Relaxed structures: Fm-3m NdSb(100) on P-4m2 InGaSb2(001) [zincblende (100)]

2 cells of NdSb(100) on 2 of InGaSb2(001), with [010] along [110]; the film is strained by −1.6% and −1.6% in the plane and +0.5% along its normal. The learned potential PET-MAD placed the film on the substrate, for up to three pairs of terminations. DFT then relaxed up to 6 Å on each side of the interface, with the rest of the substrate held and the rest of the film rigid, and the same atoms of each slab alone.

The interface (8 Ga, 8 In, 8 Nd and 24 Sb atoms), relaxed in r2SCAN+rVV10:
48
Lattice="4.4447 4.4447 0 -4.4447 4.4447 0 0 0 50.4" pbc="T T F"
Ga 2.224 2.224 7.338
Sb -2.216 4.168 7.345
Sb 2.224 4.727 7.35
In 0.003 0.003 9.132
In 0 4.449 9.135
Sb 0.005 2.225 10.866
Sb -0.005 6.671 10.867
Ga -2.222 2.222 12.334
Ga 2.222 2.222 12.334
Sb -2.222 4.445 13.821
Sb 2.222 4.445 13.821
In 0 0 15.528
In 0 4.445 15.528
Sb 0 2.222 17.236
Sb 0 6.667 17.236
Ga -2.222 2.222 18.722
Ga 2.222 2.222 18.722
Sb -2.222 4.445 20.209
Sb 2.222 4.445 20.209
In 0 0 21.916
In 0 4.445 21.916
Sb 0 2.222 23.624
Sb 0 6.667 23.624
Ga -2.222 2.222 25.11
Ga 2.222 2.222 25.11
Sb -2.221 4.438 26.586
Sb 2.223 4.45 26.587
In 0.001 4.442 28.31
In 0.001 8.886 28.309
Sb 0.246 2.219 30.021
Sb -0.248 6.664 30.02
Ga 2.221 6.662 30.942
Sb -2.223 4.362 33.046
Sb 2.221 4.512 33.046
Nd 0.055 2.215 33.234
Nd -0.057 6.659 33.234
Nd -2.223 4.408 36.342
Nd 2.221 4.462 36.342
Sb 0.033 2.213 36.388
Sb -0.035 6.657 36.387
Sb -2.223 4.435 39.544
Sb 2.221 4.435 39.544
Nd 0 2.211 39.559
Nd 0 6.656 39.559
Nd -2.223 4.441 42.738
Nd 2.222 4.441 42.738
Sb -0.003 2.218 42.898
Sb -0.003 6.663 42.898

The strained slab of Fm-3m NdSb(100) alone (8 Nd and 8 Sb atoms), relaxed in r2SCAN+rVV10:
16
Lattice="4.4447 4.4447 0 -4.4447 4.4447 0 0 0 23.04" pbc="T T F"
Sb -2.225 4.432 6.681
Sb 2.22 4.432 6.681
Nd -0.002 2.209 6.87
Nd -0.002 6.654 6.87
Nd -2.223 4.426 9.936
Nd 2.221 4.426 9.936
Sb -0.001 2.203 9.982
Sb -0.001 6.648 9.982
Sb -2.221 4.419 13.145
Sb 2.223 4.419 13.145
Nd 0.001 2.196 13.16
Nd 0.001 6.64 13.16
Nd -2.221 4.425 16.339
Nd 2.223 4.425 16.339
Sb -0.001 2.202 16.5
Sb -0.001 6.647 16.5

The interface (8 Ga, 8 In, 8 Nd and 24 Sb atoms), relaxed in r2SCAN+rVV10:
48
Lattice="4.4447 4.4447 0 -4.4447 4.4447 0 0 0 50.4" pbc="T T F"
In -0.002 0.01 7.43
Sb -0.004 2.684 7.581
Sb -0.002 6.226 7.579
Ga -2.228 2.229 9.125
Ga 2.219 2.226 9.124
Sb 2.245 4.449 10.652
Sb -2.244 4.451 10.653
In 0 0 12.351
In 0 4.445 12.351
Sb 0 2.222 14.058
Sb 0 6.667 14.058
Ga -2.222 2.222 15.545
Ga 2.222 2.222 15.545
Sb -2.222 4.445 17.031
Sb 2.222 4.445 17.031
In 0 0 18.739
In 0 4.445 18.739
Sb 0 2.222 20.446
Sb 0 6.667 20.446
Ga -2.222 2.222 21.933
Ga 2.222 2.222 21.933
Sb -2.222 4.445 23.419
Sb 2.222 4.445 23.419
In 0 0 25.127
In 0 4.445 25.127
Sb -0.002 2.243 26.823
Sb -0.002 6.645 26.823
Ga 2.22 2.22 28.334
Ga 2.22 6.664 28.334
Sb -2.627 4.442 29.834
Sb 2.624 4.441 29.834
In -0.002 4.44 30.711
Sb -0.002 2.277 32.989
Sb -0.001 6.599 32.989
Nd -2.287 4.438 33.146
Nd 2.284 4.438 33.146
Nd -0.001 2.236 36.265
Sb -2.253 4.436 36.301
Sb 2.25 4.436 36.301
Nd -0.001 6.635 36.265
Sb -0.001 2.214 39.463
Nd -2.223 4.435 39.478
Nd 2.221 4.435 39.478
Sb -0.001 6.659 39.463
Nd -0.001 2.22 42.656
Nd -0.001 6.665 42.656
Sb -2.226 4.441 42.817
Sb 2.219 4.441 42.817
